Relaxed crystal structures

DyTiFe11 (Imm2), relaxed in r2SCAN:
{"group": "Imm2", "cell": {"a": 4.819, "b": 8.509, "c": 8.503}, "sites": [["Dy", "2a", 0, 0, 0], ["Ti", "2a", 0, 0, 0.3739], ["Fe", "2a", 0, 0, 0.6523], ["Fe", "2b", 0, 0.5, 0.2758], ["Fe", "2b", 0, 0.5, 0.7331], ["Fe", "4d", 0, 0.2906, 0.5078], ["Fe", "4d", 0, 0.3555, 0.0075], ["Fe", "8e", 0.2484, 0.2479, 0.7557]]}

Fe6SnGe (P-6m2), relaxed in r2SCAN:
{"group": "P-6m2", "cell": {"a": 5.343, "c": 4.29}, "sites": [["Ge", "1c", "1/3", "2/3", 0], ["Sn", "1f", "2/3", "1/3", 0.5], ["Fe", "3j", 0.8474, 0.1526, 0], ["Fe", "3k", 0.1594, 0.8406, 0.5]]}

Fe6GeAs (P-6m2), relaxed in r2SCAN:
{"group": "P-6m2", "cell": {"a": 5.201, "c": 4.259}, "sites": [["Ge", "1c", "1/3", "2/3", 0], ["As", "1f", "2/3", "1/3", 0.5], ["Fe", "3j", 0.8406, 0.1594, 0], ["Fe", "3k", 0.1605, 0.8395, 0.5]]}

Fe9Ge2As (P63/mmc), relaxed in r2SCAN:
{"group": "P6_3/mmc", "cell": {"a": 5.192, "c": 12.759}, "sites": [["As", "2c", "1/3", "2/3", 0.25], ["Ge", "4f", "1/3", "2/3", 0.5834], ["Fe", "6h", 0.8398, 0.6796, 0.25], ["Fe", "12k", 0.8397, 0.6794, 0.5824]]}

Fe2CoAs (F-43m), relaxed in r2SCAN:
{"group": "F-43m", "cell": {"a": 5.708}, "sites": [["As", "4a", 0, 0, 0], ["Fe", "4b", 0.5, 0.5, 0.5], ["Fe", "4c", 0.25, 0.25, 0.25], ["Co", "4d", 0.75, 0.75, 0.75]]}

Fe6GeSi (P-6m2), relaxed in r2SCAN:
{"group": "P-6m2", "cell": {"a": 5.115, "c": 4.196}, "sites": [["Ge", "1c", "1/3", "2/3", 0], ["Si", "1f", "2/3", "1/3", 0.5], ["Fe", "3j", 0.8353, 0.1647, 0], ["Fe", "3k", 0.1612, 0.8388, 0.5]]}

Fe9GaGe2 (P63/mmc), relaxed in r2SCAN:
{"group": "P6_3/mmc", "cell": {"a": 5.176, "c": 12.662}, "sites": [["Ga", "2c", "1/3", "2/3", 0.25], ["Ge", "4f", "1/3", "2/3", 0.5842], ["Fe", "6h", 0.8401, 0.6802, 0.25], ["Fe", "12k", 0.8393, 0.6786, 0.5835]]}

Fe9GaGe2 (P4/mmm), relaxed in r2SCAN:
{"group": "P4/mmm", "cell": {"a": 3.656, "c": 10.937}, "sites": [["Ga", "1a", 0, 0, 0], ["Ge", "2g", 0, 0, 0.3328], ["Fe", "1c", 0.5, 0.5, 0], ["Fe", "2h", 0.5, 0.5, 0.3339], ["Fe", "2e", 0, 0.5, 0.5], ["Fe", "4i", 0, 0.5, 0.1667]]}

Fe9GaGe2 (I4/mmm), relaxed in r2SCAN:
{"group": "I4/mmm", "cell": {"a": 4.253, "c": 16.109}, "sites": [["Ga", "2a", 0, 0, 0], ["Ge", "4e", 0, 0, 0.3331], ["Fe", "2b", 0, 0, 0.5], ["Fe", "4e", 0, 0, 0.167], ["Fe", "4d", 0, 0.5, 0.25], ["Fe", "8g", 0, 0.5, 0.0842]]}
